Relaxed structures: In2Se3-up on PbI2

In the stack, the two sheets are strained by up to about 3% to share a cell.

The stack (I14In18Pb7Se27), relaxed in r2SCAN+rVV10:
66
Lattice="12.088 0 0 6.044 10.4685 0 0 0 28.1056" pbc="T T F"
I 5.18 0.996 6.999
I 12.952 2.493 6.996
I 8.634 3.988 6.998
I 4.317 5.484 6.999
I 12.089 6.979 6.999
I 7.772 8.473 6.998
I 15.541 9.97 6.997
Pb 0 0 8.891
Pb 7.773 1.493 8.888
Pb 3.452 2.989 8.887
Pb 11.225 4.487 8.89
Pb 6.908 5.984 8.885
Pb 14.676 7.477 8.89
Pb 10.363 8.973 8.891
I 6.037 3.486 10.735
I 2.585 0.5 10.773
I 10.361 1.985 10.772
I 13.812 4.996 10.767
I 9.509 6.473 10.764
I 5.191 7.985 10.759
I 12.946 9.469 10.775
Se 0.306 0.169 14.345
Se 12.396 7.148 14.348
Se 4.347 0.169 14.353
Se 8.375 0.174 14.351
Se 2.33 3.649 14.36
Se 6.359 3.662 14.386
Se 10.384 3.67 14.356
Se 4.33 7.141 14.366
Se 8.359 7.155 14.364
In 2.325 1.329 15.674
In 6.355 1.329 15.679
In 10.385 1.333 15.669
In 4.336 4.823 15.683
In 8.372 4.826 15.683
In 12.401 4.825 15.674
In 6.35 8.315 15.674
In 10.386 8.314 15.675
In 14.41 8.314 15.673
Se 4.339 2.496 17.36
Se 8.371 2.494 17.358
Se 12.397 2.496 17.355
Se 6.354 5.987 17.36
Se 10.383 5.987 17.358
Se 14.411 5.986 17.356
Se 8.369 9.477 17.355
Se 12.398 9.474 17.356
Se 16.428 9.477 17.354
In 4.34 2.497 19.87
In 8.369 2.497 19.868
In 12.397 2.496 19.869
In 6.354 5.986 19.868
In 10.384 5.988 19.869
In 14.411 5.984 19.867
In 8.369 9.476 19.868
In 12.399 9.475 19.869
In 16.424 9.47 19.867
Se 0.308 0.169 21.107
Se 4.34 0.169 21.109
Se 8.37 0.169 21.108
Se 2.324 3.659 21.109
Se 6.355 3.659 21.11
Se 10.383 3.661 21.109
Se 4.338 7.148 21.11
Se 8.369 7.15 21.109
Se 12.398 7.149 21.11
